Relaxed structures: amorphous SiO2/HfO2 with an oxide layer of 50% Ag and 50% Nd

Each slab has the added oxide between SiO2 below and HfO2 above. Learned potentials melted, quenched and relaxed it. DFT then relaxed only its middle, for up to 12 steps.

A slab (Ag4Hf24Nd4O104Si24), relaxed in r2SCAN:
160
Lattice="10.5 0 0 0 10.5 0 0 0 29" pbc="T T F"
O 4.819 0.511 5.304
O 2.461 5.691 5.468
O 5.513 8.206 5.456
O 10.147 10.12 5.544
O 2.208 0.648 5.632
O 5.112 5.533 5.644
O 7.657 6.452 5.609
O 1.726 8.403 5.571
O 7.354 10.024 5.572
O 3.628 3.132 5.658
O 10.402 6.494 5.838
Si 5.764 9.775 5.899
Si 3.611 1.467 5.981
Si 6.106 6.777 6.048
Si 3.704 4.766 6.07
Si 1.471 6.856 6.105
Si 1.202 9.896 6.051
Si 8.765 9.824 6.388
Si 8.962 6.721 6.58
O 8.879 8.307 6.985
O 5.441 9.821 7.506
O 8.666 0.412 7.578
O 3.866 1.414 7.581
O 8.414 3.063 7.726
O 3.632 4.993 7.691
O 1.766 6.825 7.714
O 6.324 6.992 7.653
O 1.096 9.805 7.655
O 8.94 5.704 7.859
Si 5.03 0.634 8.398
O 6.371 1.542 8.448
Si 7.987 1.631 8.375
Si 3.048 6.274 8.536
Si 8.961 4.293 8.656
O 4.09 7.516 8.734
O 0.04 3.918 9.017
Si 5.64 7.254 9.138
Si 0.923 9.541 9.283
O 4.153 0.63 9.733
O 9.879 9.791 9.656
O 1.15 8.024 9.907
O 6.134 8.597 9.908
O 8.576 1.488 10.046
O 2.615 5.773 9.955
O 5.669 5.855 10.014
O 1.756 0.166 10.113
O 8.214 4.083 10.111
O 2.086 2.826 10.205
Si 2.825 1.346 10.434
Si 0.785 3.823 10.45
Si 1.549 6.701 10.771
Si 9.235 10.435 10.986
O 0.609 5.386 11.09
Si 8.687 2.867 11.155
O 5.425 3.287 11.183
Si 6.334 9.477 11.326
O 6.012 0.609 11.354
O 10.273 3.03 11.433
Si 5.479 4.936 11.383
O 7.965 9.547 11.371
O 3.521 1.554 11.89
Si 5.157 1.855 11.994
O 4.041 5.258 12.11
O 2.301 7.284 12.07
O 10.142 0.294 12.205
O 6.612 5.396 12.402
O 7.931 2.549 12.483
O 5.553 8.742 12.469
Ag 8.518 5.981 12.922
Si 3.168 6.272 12.994
Ag 1.482 0.04 13.409
O 5.435 1.921 13.588
O 10.2 6.781 13.836
O 2.085 5.439 13.9
Ag 8.918 8.519 14.147
O 4.025 6.975 14.157
Ag 6.359 4.625 14.326
O 7.407 9.901 14.468
O 3.26 0 14.611
Nd 7.534 1.557 14.557
Nd 5.143 9.102 14.646
Si 0.662 5.851 14.72
O 0.158 4.468 15.341
Nd 4.02 1.904 15.552
O 6.313 3.296 15.91
Hf 3.372 6.033 15.917
O 1.406 6.835 15.865
O 3.249 4.101 16.033
O 5.669 0.429 16.23
O 5.013 7.198 16.529
Nd 1.043 3.729 17.318
O 2.493 1.568 17.612
O 10.34 1.718 17.625
O 7.664 5.509 17.749
O 10.167 9.001 17.707
O 7.729 1.886 17.752
Hf 6.596 3.693 17.834
O 10.347 5.643 17.823
O 2.54 5.91 17.813
O 2.277 8.97 17.826
O 7.168 8.923 17.939
Hf 0.89 7.307 18.041
Hf 0.906 0.123 18.142
Hf 6.35 0.377 18.075
Hf 6.292 7.011 18.089
O 5.199 2.295 18.378
O 5.218 5.084 18.422
O 4.703 10.462 19.161
Hf 3.52 1.819 19.296
Hf 9.053 1.978 19.338
Hf 9.027 5.445 19.345
Hf 8.793 8.949 19.344
O 10.116 3.679 19.433
Hf 3.599 5.582 19.423
O 4.759 7.403 19.367
Hf 3.462 8.926 19.415
O 10.024 7.31 19.619
O 10.066 0.157 19.654
O 2.707 3.697 19.656
O 2.212 0.205 19.84
O 7.541 0.232 19.836
O 7.571 3.678 19.761
O 7.518 7.161 19.839
O 2.199 7.224 19.864
O 3.446 1.95 21.482
O 8.698 1.951 21.5
O 3.441 5.449 21.481
O 8.694 5.454 21.499
O 3.447 8.963 21.483
O 8.702 8.96 21.5
O 0.916 1.95 21.686
O 6.173 1.953 21.692
O 0.913 5.449 21.683
O 6.168 5.454 21.686
O 0.919 8.952 21.688
O 6.174 8.955 21.691
Hf 2.034 0.202 21.968
Hf 7.288 0.204 21.985
Hf 2.03 3.7 21.966
Hf 7.284 3.703 21.982
Hf 2.028 7.201 21.964
Hf 7.283 7.204 21.983
Hf 9.95 1.948 23.083
Hf 4.693 1.952 23.073
Hf 9.948 5.448 23.082
Hf 4.692 5.452 23.07
Hf 4.696 8.955 23.071
Hf 9.953 8.95 23.083
O 3.402 0.207 23.444
O 3.399 3.704 23.439
O 3.399 7.204 23.433
O 0.6 0.199 23.503
O 5.842 0.202 23.505
O 8.657 0.203 23.461
O 0.595 3.699 23.5
O 5.839 3.705 23.5
O 8.652 3.702 23.456
O 0.596 7.197 23.498
O 5.838 7.203 23.501
O 8.653 7.203 23.456

A slab (Ag4Hf24Nd4O104Si24), relaxed in r2SCAN:
160
Lattice="10.5 0 0 0 10.5 0 0 0 29" pbc="T T F"
O 3.032 5.545 5.246
O 3.666 2.724 5.323
O 1.016 7.548 5.281
O 8.821 7.913 5.547
O 10.329 9.98 5.471
O 4.324 0.111 5.707
O 6.169 8.656 5.671
O 1.853 0.997 5.854
O 6.963 6.157 5.911
Si 2.386 6.914 5.928
O 3.54 8.05 5.909
Si 10.304 8.427 5.949
O 9.912 2.078 5.967
Si 3.625 4.202 6.012
Si 3.38 1.358 6.175
Si 7.364 7.682 6.215
Si 0.332 0.782 6.29
Si 4.714 9.126 6.252
O 7.902 3.769 6.399
O 5.187 4.408 6.38
O 10.488 4.592 6.691
Si 9.413 3.357 6.835
Si 6.7 4.818 6.757
O 2.556 3.998 7.236
O 1.871 6.428 7.412
Si 1.29 4.928 7.648
O 10.494 8.426 7.58
O 3.558 1.579 7.781
O 7.48 7.823 7.814
O 0.295 0.471 7.893
O 4.841 9.188 7.853
O 9.469 2.91 8.396
O 6.757 5.049 8.368
Si 10.331 9.633 8.669
O 4.723 3.605 8.995
O 8.771 9.775 9.054
Si 4.134 2.084 9.184
O 0.922 4.503 9.171
Si 7.718 8.555 9.232
Si 5.08 9.884 9.281
O 5.321 0.972 9.417
Si 9.994 3.817 9.645
Si 6.039 4.332 9.663
O 9.067 5.111 9.909
O 6.389 9.163 9.878
O 0.682 9.242 9.976
O 3.749 9.511 10.127
O 2.988 2.062 10.289
O 8.323 7.555 10.335
O 6.874 3.35 10.596
O 5.562 5.519 10.727
O 10.176 3.048 11.043
Ag 2.836 4.077 10.967
Si 9.126 6.322 10.972
O 0.211 6.788 11.144
Si 0.692 8.34 11.302
Si 3.66 8.876 11.584
O 4.823 7.798 11.753
O 2.195 8.247 11.855
Si 4.854 6.211 12.03
O 3.357 5.67 12.251
O 8.566 5.904 12.399
O 10.211 8.936 12.432
Ag 2.937 1.656 12.466
O 10.383 0.984 12.571
Si 10.315 2.615 12.615
Nd 7.163 4.072 12.74
O 3.894 10.037 12.684
O 1.185 3.224 13.23
O 5.778 5.963 13.349
Ag 7.588 7.78 13.448
Si 9.81 10.197 13.35
O 9.084 3.054 13.549
Nd 1.475 5.599 13.659
O 8.264 10.085 13.771
Si 4.117 9.807 14.311
O 5.067 0.573 14.619
O 1.104 7.743 14.645
O 4.332 8.277 14.67
O 6.309 3.529 14.814
O 0.065 10.168 14.843
O 2.604 10.18 14.901
Ag 1.998 1.99 15.106
O 10.245 5.402 15.242
O 2.956 5.267 15.316
Si 1.362 9.218 15.289
Nd 4.979 6.315 15.643
Hf 5.668 1.996 15.826
Hf 8.181 9.915 15.877
Nd 9.193 3.437 16.049
O 8.978 8.095 15.96
O 6.428 9.169 16.027
O 7.687 1.455 16.155
O 3.863 2.791 16.22
Hf 0.028 7.004 16.393
O 1.387 8.706 16.814
O 0.836 3.057 17.076
Hf 2.678 4.165 17.085
O 7.927 4.799 17.289
O 4.89 0.655 17.549
O 1.238 5.679 17.489
O 4.282 5.244 17.641
O 0.996 0.49 17.689
Hf 5.949 9.491 17.932
O 7.929 10.008 17.971
O 5.11 7.742 18.05
O 10.338 7.761 18.542
O 9.248 2.584 18.731
Hf 0.779 1.96 18.846
O 2.784 2.705 18.842
Hf 1.138 9.315 18.819
O 6.633 2.57 19.076
Hf 7.8 4.322 19.125
Hf 8.025 1.042 19.297
Hf 4.262 1.446 19.306
Hf 4.328 6.387 19.288
O 2.428 7.79 19.279
Hf 0.905 6.255 19.356
O 2.778 0.126 19.712
O 6.11 0.029 19.77
O 9.946 0.156 19.752
O 9.684 5.13 19.769
O 2.678 5.255 19.81
O 6.133 5.355 19.762
O 0.948 1.327 21.418
O 4.455 1.329 21.413
O 7.958 1.323 21.422
O 0.945 6.574 21.418
O 4.454 6.574 21.414
O 7.95 6.573 21.418
O 0.949 4.05 21.607
O 7.949 4.045 21.607
O 4.452 4.052 21.607
O 0.953 9.302 21.61
O 4.457 9.304 21.598
O 7.959 9.299 21.609
Hf 2.699 5.17 21.9
Hf 6.203 5.17 21.901
Hf 9.698 5.169 21.9
Hf 2.706 10.421 21.896
Hf 6.209 10.421 21.896
Hf 9.706 10.422 21.907
Hf 0.951 2.585 22.999
Hf 4.453 2.587 22.996
Hf 7.951 2.585 23.003
Hf 0.95 7.836 22.998
Hf 4.453 7.839 22.991
Hf 7.952 7.834 23
O 2.707 1.297 23.364
O 6.203 1.298 23.366
O 9.706 1.296 23.379
O 2.7 3.738 23.427
O 6.201 3.739 23.431
O 9.7 3.737 23.427
O 2.701 6.549 23.364
O 6.203 6.548 23.37
O 9.7 6.545 23.37
O 2.706 8.988 23.421
O 6.201 8.989 23.422
O 9.703 8.987 23.434

A slab (Ag4Hf24Nd4O104Si24), relaxed in r2SCAN:
160
Lattice="10.5 0 0 0 10.5 0 0 0 29" pbc="T T F"
O 9.397 2.346 5.206
O 0.727 4.237 5.24
O 8.346 4.826 5.213
Si 9.644 3.925 5.608
O 1.41 1.772 5.676
O 10.32 10.194 5.697
O 6.551 6.678 5.82
O 3.377 3.662 5.884
Si 10.37 1.303 5.992
Si 1.814 3.294 6.087
O 2.364 9.515 6.201
Si 7.235 5.285 6.33
O 4.699 8.564 6.425
O 6.019 4.172 6.475
O 4.219 6.012 6.745
Si 0.819 9.331 6.652
Si 5.361 7.169 6.812
Si 4.443 4.417 6.868
O 0.429 7.787 6.981
O 9.6 4.135 7.195
Si 3.451 9.07 7.33
O 9.992 1.498 7.574
O 1.483 3.366 7.684
O 7.773 5.666 7.84
O 2.749 7.837 8.167
O 0.869 9.965 8.152
Si 0.24 4.218 8.314
Si 1.226 7.245 8.329
O 5.928 7.349 8.34
O 4.053 10.207 8.332
O 4.112 3.984 8.392
O 0.948 5.666 8.425
Si 10.428 0.563 8.827
Si 7.231 6.639 9.031
O 9.07 10.195 9.288
O 8.482 7.601 9.502
O 10.148 3.869 9.745
Si 3.653 0.273 9.792
Si 4.581 3.214 9.78
O 3.588 1.904 9.909
O 0.987 7.728 9.854
O 6.082 2.573 10.045
O 0.352 1.438 10.085
O 6.598 5.842 10.304
Si 8.808 8.987 10.347
O 2.242 10.148 10.34
O 4.947 10.223 10.554
Si 10.107 2.692 10.867
O 4.462 4.369 10.935
Si 1.3 8.9 10.909
O 8.528 2.308 11.075
O 4.267 6.97 11.151
O 7.395 9.048 11.204
Si 5.327 5.721 11.32
O 10.198 9.155 11.31
Si 6.96 2.217 11.395
Si 6.031 9.82 11.654
O 6.667 0.744 12.092
O 0.339 3.042 12.211
O 2.307 8.553 12.164
Si 3.811 7.84 12.445
Ag 2.328 2.951 12.64
O 6.499 3.129 12.637
O 5.025 9 12.689
O 5.831 5.868 12.834
O 4.097 2.11 13.422
O 3.542 7.079 13.796
Si 5.555 2.661 13.925
Nd 2.77 0.156 14.114
Ag 1.958 5.304 14.11
O 7.877 5.36 14.246
Ag 8.254 1.017 14.286
O 10.388 6.684 14.284
Si 6.258 5.501 14.388
O 5.421 4.108 14.689
O 6.211 1.62 14.935
O 10.056 4.047 14.92
Si 9.371 5.52 14.852
O 1.791 1.739 15.489
O 4.261 10.127 15.514
O 5.831 6.455 15.602
O 1.81 9.024 15.574
Ag 3.331 3.408 15.879
Nd 4.023 7.844 15.941
O 9.467 0.979 16.035
Hf 0.505 7.58 16.138
Hf 0.128 2.558 16.159
O 2.087 6.34 16.24
O 9.283 6.166 16.345
Nd 5.786 0.611 17.094
Nd 2.305 0.172 17.639
O 10.48 9.152 17.557
O 3.934 1.784 17.737
O 0.454 4.091 17.661
O 4.013 4.395 17.815
O 7.688 1.752 17.879
O 7.387 4.378 17.906
O 0.397 1.528 17.999
O 0.463 6.722 18.117
O 3.947 6.818 18.052
O 7.437 6.831 18.117
O 4.375 9.415 18.107
O 7.372 9.635 18.077
Hf 9.103 0.308 18.183
Hf 2.24 5.529 18.23
Hf 9.084 5.54 18.288
Hf 5.743 5.576 18.323
Hf 3.971 2.875 19.438
Hf 0.505 2.897 19.509
Hf 7.435 2.935 19.462
Hf 0.377 8.249 19.49
Hf 3.801 8.184 19.536
Hf 7.569 8.23 19.493
O 2.075 9.296 19.457
O 2.187 4.106 19.634
O 9.261 4.084 19.673
O 5.672 4.254 19.772
O 9.26 9.429 19.785
O 2.256 1.623 19.929
O 9.193 1.566 19.935
O 5.71 1.682 19.895
O 2.22 6.801 19.937
O 9.178 6.868 19.938
O 5.694 7.157 19.918
O 0.45 2.793 21.605
O 3.956 2.789 21.603
O 7.456 2.791 21.604
O 0.448 8.045 21.617
O 3.955 8.041 21.615
O 7.456 8.043 21.616
O 0.456 0.265 21.803
O 3.957 0.263 21.8
O 7.458 0.263 21.803
O 0.458 5.518 21.811
O 3.958 5.516 21.807
O 7.459 5.516 21.808
Hf 2.207 1.379 22.086
Hf 5.709 1.378 22.086
Hf 9.207 1.381 22.089
Hf 2.207 6.631 22.1
Hf 5.709 6.63 22.1
Hf 9.207 6.634 22.103
Hf 0.457 4.042 23.192
Hf 3.958 4.041 23.189
Hf 7.458 4.04 23.191
Hf 0.456 9.298 23.199
Hf 3.957 9.296 23.195
Hf 7.457 9.296 23.198
O 2.206 2.748 23.557
O 5.707 2.747 23.558
O 9.206 2.748 23.564
O 2.211 5.188 23.623
O 5.708 5.187 23.622
O 9.209 5.189 23.624
O 2.204 8.002 23.57
O 5.706 8.001 23.572
O 9.204 8.002 23.578
O 2.208 10.443 23.617
O 5.706 10.443 23.618
O 9.207 10.445 23.62

A slab (Ag4Hf24Nd4O104Si24), relaxed in r2SCAN:
160
Lattice="10.5 0 0 0 10.5 0 0 0 29" pbc="T T F"
O 9.19 0.723 5.212
O 6.332 1.3 5.191
O 3.861 0.31 5.355
O 1.359 10.039 5.438
O 3.289 8.157 5.618
O 3.444 5.372 5.771
Si 7.74 1.018 5.966
Si 4.929 1.329 6.045
Si 2.856 9.693 6.001
Si 10.483 0.13 6.083
O 4.402 2.863 6.125
Si 3.821 6.833 6.397
O 5.456 6.79 6.415
Si 3.469 4.04 6.72
O 7.414 4.981 6.684
O 7.447 10.14 6.747
O 1.947 3.514 6.77
O 8.003 7.577 6.78
O 9.841 3.925 6.918
O 0.426 1.409 6.953
O 7.867 2.301 6.952
O 9.927 9.384 6.956
Si 6.879 6.454 7.109
Si 0.567 2.962 7.344
Si 8.284 3.799 7.38
Si 8.409 9.022 7.385
O 5.157 0.792 7.579
O 3.045 9.826 7.631
O 3.082 6.84 7.876
O 3.98 4.497 8.226
O 5.314 8.679 8.399
Si 4.472 10.071 8.404
O 6.716 6.516 8.728
O 0.556 2.949 8.963
O 8.104 3.951 8.972
O 8.279 9.181 8.977
Si 3.364 5.743 9.059
Si 5.684 7.49 9.484
O 3.018 2.466 9.738
O 4.262 0.025 9.94
O 2.146 5.007 9.881
Si 1.697 3.418 10.029
O 4.415 6.596 9.966
Si 7.963 9.039 10.546
Si 7.75 3.911 10.576
Si 3.511 1.257 10.686
O 6.453 8.316 10.673
O 6.141 3.58 10.797
O 7.737 0.033 11.141
O 8.502 2.564 11.124
O 2.228 0.594 11.402
O 8.128 5.179 11.447
O 9.016 8.2 11.375
Ag 0.645 8.763 11.369
O 1.189 3.012 11.52
O 10.222 0.768 11.846
O 4.53 1.782 11.825
Si 8.65 1.17 11.873
Si 5.311 3.193 12.124
Si 1.126 1.511 12.212
O 2.53 8.208 12.378
O 4.232 4.322 12.548
O 5.237 6.798 12.499
Nd 5.105 8.987 12.764
Nd 8.326 6.73 13.108
O 0.383 6.582 13.261
O 8.202 1.205 13.419
O 6.237 2.906 13.426
Si 4.563 5.692 13.404
Si 1.824 7.294 13.485
O 1.489 1.46 13.752
O 7.11 8.496 13.858
O 3.064 6.22 14.033
Si 6.879 1.646 14.239
O 5.78 0.459 14.334
O 5.56 5.377 14.618
Ag 3.563 0.822 14.739
O 1.648 8.102 14.927
O 4.484 8.559 14.904
Ag 0.247 5.439 15.172
Ag 1.413 2.816 15.254
O 7.331 2.128 15.717
O 8.431 6.23 15.676
Nd 6.425 9.197 15.935
Hf 3.414 7.348 16.005
O 9.721 0.087 16.137
Hf 0.744 9.347 16.385
O 2.47 10.369 16.448
Nd 6.028 4.307 16.487
O 1.333 4.27 16.721
O 3.992 5.624 16.754
Si 8.794 6.904 17.102
O 10.235 7.652 17.13
Hf 8.697 1.361 17.278
O 2.143 7.903 17.442
O 7.726 8.014 17.599
O 4.663 8.215 17.557
O 7.327 0.037 17.691
O 4.351 3.207 17.657
O 8.185 3.408 17.748
O 0.177 2.159 17.885
Hf 10.276 4.202 18.09
O 4.806 0.446 18.244
Hf 2.879 4.596 18.151
Hf 3.202 9.77 18.247
O 8.9 5.756 18.267
O 0.917 9.781 18.442
O 6.266 5.672 18.668
O 0.994 5.59 18.838
Hf 4.953 7.08 19.237
Hf 0.977 7.581 19.183
Hf 7.978 9.349 19.206
O 9.19 0.55 19.255
Hf 4.369 2.025 19.304
O 3.454 5.913 19.416
O 2.669 0.757 19.53
Hf 0.668 1.058 19.47
Hf 7.655 4.423 19.451
O 2.694 3.264 19.718
O 6.165 3.159 19.82
O 2.764 8.444 19.837
O 9.66 8.352 19.814
O 9.611 3.66 19.889
O 6.217 8.617 19.876
O 0.93 1.913 21.463
O 4.427 1.914 21.465
O 7.929 1.913 21.464
O 0.931 7.164 21.467
O 4.428 7.163 21.468
O 7.926 7.165 21.468
O 0.927 4.435 21.656
O 4.428 4.435 21.66
O 7.929 4.435 21.658
O 0.928 9.684 21.658
O 4.431 9.687 21.657
O 7.927 9.685 21.661
Hf 2.677 3.317 21.948
Hf 6.178 3.318 21.948
Hf 9.678 3.317 21.948
Hf 2.679 8.568 21.951
Hf 6.177 8.566 21.954
Hf 9.678 8.567 21.952
Hf 0.929 0.652 23.044
Hf 4.43 0.652 23.046
Hf 7.929 0.65 23.047
Hf 0.929 5.901 23.046
Hf 4.427 5.901 23.049
Hf 7.928 5.901 23.047
O 2.677 1.941 23.421
O 6.179 1.935 23.416
O 9.678 1.937 23.417
O 2.678 7.191 23.424
O 6.175 7.186 23.423
O 9.678 7.188 23.421
O 2.675 4.75 23.475
O 6.179 4.746 23.477
O 9.679 4.748 23.476
O 2.679 10.001 23.474
O 6.177 9.995 23.483
O 9.679 9.997 23.479

A slab (Ag4Hf24Nd4O104Si24), relaxed in r2SCAN:
160
Lattice="10.5 0 0 0 10.5 0 0 0 29" pbc="T T F"
O 3.067 4.83 5.303
O 5.625 4.54 5.423
O 4.667 7.1 5.372
O 2.52 8.545 5.499
O 5.421 1.825 5.684
O 1.335 2.779 5.713
Si 4.436 5.567 5.817
O 0.04 7.7 5.833
O 4.965 9.688 5.816
O 0.708 10.421 5.756
O 9.241 5.176 5.944
Si 4.02 8.399 6.108
O 3.071 0.876 6.205
O 7.597 3.036 6.183
Si 1.106 8.886 6.216
Si 1.522 1.25 6.319
Si 5.995 3.208 6.288
Si 2.011 4.146 6.346
Si 4.64 0.647 6.45
Si 10.241 6.297 6.611
O 1.077 5.396 6.799
Si 8.636 4.002 6.913
O 4.352 5.691 7.438
O 9.753 3.099 7.654
O 2.792 3.655 7.699
O 3.855 8.33 7.738
O 5.402 3.393 7.813
O 1.316 8.785 7.843
O 1.115 1.322 7.864
O 5.012 0.699 8.034
O 9.558 6.74 8.031
O 7.817 4.798 8.069
Si 4.153 4.334 8.297
Si 10.461 2.067 8.672
Si 2.661 8.774 8.76
Si 8.626 5.834 8.999
O 2.874 10.317 9.112
Si 4.151 0.734 9.43
O 9.472 1.045 9.512
O 7.486 6.806 9.617
Ag 7.658 9.764 9.657
O 0.741 2.911 9.799
O 4.262 4.712 9.847
O 3.762 2.15 9.995
O 9.374 5.09 10.227
O 2.317 8.069 10.172
O 0.152 9.612 10.728
O 4.831 10.444 10.751
Si 9.888 0.539 11.061
Si 6.975 7.069 11.153
Si 4.956 4.756 11.323
O 6.775 8.622 11.31
Si 1.536 9.018 11.264
Ag 6.594 1.276 11.367
Nd 2.163 2.728 11.458
O 5.616 6.233 11.479
O 6.221 3.716 11.578
O 2.416 10.302 11.725
Si 9.221 5.281 11.83
O 8.559 0.304 11.9
O 0.267 1.498 12.039
O 8.223 6.522 12.09
Si 3.996 10.253 12.176
O 3.762 4.407 12.357
O 0.266 5.509 12.355
O 1.343 8.06 12.545
O 8.63 4.033 12.674
O 4.154 8.832 12.903
Si 7.027 3.638 13.064
O 4.105 0.996 13.194
Si 0.894 6.676 13.277
Ag 6.96 9.37 13.284
O 7.236 2.115 13.505
Nd 9.374 1.473 13.973
O 2.263 6.309 14.027
O 6.279 4.574 14.095
O 10.206 7.156 14.291
O 10.24 9.927 14.392
Hf 3.227 8.173 14.522
O 2.366 2.578 14.738
Nd 4.087 4.86 14.687
Hf 3.737 1.17 15.229
O 4.649 7.105 15.192
Si 10.322 8.574 15.195
O 6.602 9.815 15.3
O 5.512 1.834 15.574
Ag 9.702 5.329 15.615
O 3.671 9.755 15.646
O 10.101 3.163 15.669
O 1.365 8.377 15.834
Si 6.593 0.727 16.069
O 8.076 1.352 16.27
O 9.143 8.36 16.264
Hf 1.596 3.163 16.545
O 2.623 4.769 16.508
Nd 5.726 8.315 16.967
O 3.257 2.057 17.212
O 0.443 1.321 17.406
O 6.033 0.233 17.536
Hf 9.217 2.513 17.485
O 7.291 6.54 17.593
O 0.24 6.554 17.692
O 3.677 7.307 17.735
Hf 1.785 8.066 17.869
O 0.184 3.788 18.11
Hf 8.965 7.745 18.129
O 7.889 3.676 18.381
O 2.335 9.814 18.453
O 5.124 4.285 18.779
O 7.527 9.023 18.783
O 10.465 8.951 18.758
Hf 0.757 0.308 19.057
Hf 3.798 2.6 19.057
Hf 7.055 5.283 19.121
Hf 3.833 5.829 19.125
Hf 7.157 0.393 19.229
Hf 0.538 5.317 19.238
O 8.982 1.245 19.315
O 2.491 4.257 19.258
O 9.037 6.264 19.649
O 5.515 1.596 19.718
O 5.564 6.694 19.725
O 1.983 6.801 19.652
O 2.119 1.66 19.762
O 0.303 0.221 21.331
O 3.801 0.22 21.332
O 7.303 0.221 21.33
O 0.304 5.471 21.333
O 3.801 5.47 21.335
O 7.301 5.471 21.333
O 0.304 2.748 21.526
O 3.803 2.748 21.527
O 7.302 2.747 21.526
O 0.303 7.998 21.527
O 3.803 7.996 21.53
O 7.304 7.997 21.526
Hf 2.052 1.635 21.816
Hf 5.552 1.634 21.815
Hf 9.053 1.635 21.815
Hf 2.052 6.884 21.818
Hf 5.553 6.883 21.818
Hf 9.053 6.884 21.817
Hf 0.304 4.22 22.916
Hf 3.803 4.219 22.917
Hf 7.303 4.219 22.916
Hf 0.303 9.471 22.916
Hf 3.804 9.47 22.917
Hf 7.303 9.47 22.914
O 2.051 0.265 23.29
O 5.553 0.265 23.289
O 9.051 0.264 23.287
O 2.054 3.072 23.341
O 5.553 3.074 23.34
O 9.052 3.072 23.339
O 2.05 5.514 23.293
O 5.552 5.515 23.292
O 9.053 5.513 23.289
O 2.053 8.323 23.342
O 5.554 8.325 23.34
O 9.053 8.323 23.341

A slab (Ag4Hf24Nd4O104Si24), relaxed in r2SCAN:
160
Lattice="10.5 0 0 0 10.5 0 0 0 29" pbc="T T F"
O 4.816 9.271 5.338
O 5.303 1.534 5.464
O 7.318 10.379 5.549
O 2.946 6.941 5.561
O 1.127 8.597 5.652
O 5.71 4.229 5.765
Si 5.718 0.02 5.912
O 1.994 0.681 5.982
O 5.503 6.865 6.046
O 0.053 6.23 6.128
Si 4.252 7.87 6.054
Si 1.434 7.113 6.247
Si 5.011 2.874 6.346
O 3.381 3.003 6.312
O 7.854 5.862 6.264
O 9.991 10.393 6.255
O 0.699 2.908 6.422
O 8.59 2.023 6.539
Si 1.025 9.971 6.481
Si 8.499 0.38 6.561
Si 6.28 5.552 6.553
Si 2.096 2.129 6.738
Si 9.253 5.872 7.096
Si 9.8 2.844 7.269
O 5.594 0.103 7.535
O 3.852 8.416 7.521
O 9.397 4.352 7.635
O 5.571 2.79 7.891
O 1.685 7.072 7.867
O 1.512 9.627 8.011
O 8.112 10.235 8.005
O 6.005 5.307 8.154
O 2.183 1.842 8.342
O 9.069 6.907 8.36
Si 2.499 8.381 8.402
O 10.091 1.973 8.605
Si 6.66 10.375 8.717
Si 5.738 3.947 9.03
O 6.285 8.907 9.3
Si 0.975 1.784 9.439
O 6.581 0.909 9.908
Si 9.319 6.812 9.947
O 6.894 3.38 10.027
O 2.628 8.428 10.012
O 4.56 4.376 10.081
O 0.629 0.536 10.424
O 9.209 5.284 10.442
O 0.274 7.361 10.352
O 1.352 3.011 10.458
O 5.418 6.864 10.601
Si 6.496 8.089 10.646
O 2.737 6.033 10.683
O 8.09 7.602 10.714
Si 7.223 2.032 10.932
Si 4.299 5.74 10.93
Si 1.791 7.364 10.967
O 8.785 1.601 11.064
Si 10.048 0.765 11.658
Si 1.153 3.133 12.048
Si 9.201 4.904 12.017
O 6.395 8.949 12.002
O 6.386 1.697 12.314
O 8.039 3.861 12.277
O 0.254 4.431 12.391
O 1.683 7.501 12.541
O 9.646 9.981 12.469
O 0.378 1.824 12.646
O 4.527 5.504 12.566
Ag 4.779 3.099 12.72
O 2.461 3.288 12.972
O 9.25 6.197 12.992
Nd 8.412 8.313 13.263
O 4.349 8.048 13.59
Nd 5.517 10.38 13.59
Si 5.067 6.516 13.736
O 6.62 6.58 13.958
O 3.583 0.827 14.143
Ag 7.556 3.628 14.212
Nd 0.805 6.24 14.181
Hf 2.369 2.177 14.71
O 4.134 6.277 15.139
O 9.88 7.834 15.069
Si 3.619 7.891 15.082
O 7.216 9.555 15.053
Ag 9.539 2.178 15.354
O 2.072 7.964 15.38
O 0.924 1.057 15.491
O 0.882 4.074 15.578
Ag 8.199 6.212 15.555
O 3.745 3.301 15.684
O 4.418 8.97 15.958
O 7.614 3.29 16.191
Nd 0.482 9.439 16.331
Hf 7.414 9.594 16.994
O 9.046 0.252 17.238
Hf 4.004 4.451 17.181
O 5.841 0.523 17.347
O 2.308 5.696 17.336
O 5.769 5.699 17.34
O 2.416 0.051 17.541
Hf 0.754 4.267 17.487
O 9.318 5.212 17.555
O 8.508 8.017 17.635
Hf 7.32 4.305 17.754
Hf 4.253 9.736 17.775
O 2.586 3.246 18.154
O 5.428 3.343 18.189
O 6.033 8.615 18.202
O 0.218 2.528 18.34
O 0.599 7.907 18.427
Hf 9.253 1.28 18.942
Hf 2.068 1.451 18.897
Hf 9.401 6.795 18.861
O 3.718 8.118 18.851
Hf 5.989 1.638 19.007
O 7.798 2.768 18.979
Hf 2.187 6.837 18.989
Hf 5.595 6.859 18.979
O 4.085 0.665 19.41
O 3.998 5.61 19.441
O 7.458 5.858 19.411
O 0.473 0.3 19.516
O 7.501 0.254 19.483
O 0.578 5.498 19.453
O 5.758 1.548 21.096
O 9.263 1.547 21.1
O 2.262 1.551 21.094
O 2.264 6.801 21.102
O 5.76 6.797 21.105
O 9.259 6.797 21.105
O 2.257 4.274 21.297
O 5.758 4.273 21.296
O 9.263 4.27 21.296
O 2.258 9.525 21.3
O 5.761 9.52 21.295
O 9.26 9.521 21.291
Hf 0.509 0.137 21.581
Hf 4.011 0.135 21.582
Hf 7.509 0.136 21.581
Hf 0.51 5.386 21.589
Hf 4.009 5.387 21.59
Hf 7.512 5.387 21.587
Hf 2.259 2.798 22.682
Hf 5.758 2.8 22.68
Hf 9.26 2.801 22.683
Hf 5.761 8.049 22.687
Hf 2.259 8.051 22.686
Hf 9.26 8.053 22.684
O 0.517 1.505 23.055
O 4.011 1.505 23.054
O 7.503 1.508 23.052
O 0.508 3.945 23.115
O 4.006 3.945 23.11
O 7.511 3.947 23.107
O 0.516 6.758 23.058
O 4.01 6.754 23.064
O 7.512 6.757 23.06
O 0.505 9.198 23.109
O 4.011 9.195 23.108
O 7.511 9.198 23.108
